Relaxed crystal structures

Co2As (P-62m), relaxed in PBE:
{"group": "P-62m", "cell": {"a": 5.981, "c": 3.523}, "sites": [["Co", "3f", 0.2562, 0, 0], ["Co", "3g", 0.5989, 0, 0.5], ["As", "2c", "1/3", "2/3", 0], ["As", "1b", 0, 0, 0.5]]}

LaCo2 (P6/mmm), relaxed in PBE:
{"group": "P6/mmm", "cell": {"a": 3.948, "c": 4.279}, "sites": [["La", "1a", 0, 0, 0], ["Co", "2d", "1/3", "2/3", 0.5]]}
